Relaxed crystal structures

Li2MgPt4Zn (P4/mmm), relaxed in r2SCAN:
{"group": "P4/mmm", "cell": {"a": 4.244, "c": 6.089}, "sites": [["Zn", "1a", 0, 0, 0], ["Mg", "1d", 0.5, 0.5, 0.5], ["Li", "1c", 0.5, 0.5, 0], ["Li", "1b", 0, 0, 0.5], ["Pt", "4i", 0, 0.5, 0.2444]]}

Li2MgPt4Zn (P4/mmm), relaxed in r2SCAN:
{"group": "P4/mmm", "cell": {"a": 4.009, "c": 6.947}, "sites": [["Zn", "1a", 0, 0, 0], ["Mg", "1c", 0.5, 0.5, 0], ["Li", "1d", 0.5, 0.5, 0.5], ["Li", "1b", 0, 0, 0.5], ["Pt", "4i", 0, 0.5, 0.2551]]}

Li2MgPt4Zn (I41/amd), relaxed in r2SCAN:
{"group": "I4_1/amd", "origin": 1, "cell": {"a": 6.039, "c": 12.032}, "sites": [["Mg", "4a", 0, 0, 0], ["Zn", "4b", 0, 0, 0.5], ["Li", "8e", 0, 0, 0.2474], ["Pt", "16f", 0.2564, 0.25, 0.125]]}

Li2MgPt4Zn (P-6m2), relaxed in r2SCAN:
{"group": "P-6m2", "cell": {"a": 2.839, "c": 16.66}, "sites": [["Zn", "1a", 0, 0, 0], ["Mg", "1b", 0, 0, 0.5], ["Li", "2g", 0, 0, 0.2467], ["Pt", "2h", "1/3", "2/3", 0.122], ["Pt", "2h", "1/3", "2/3", 0.3737]]}
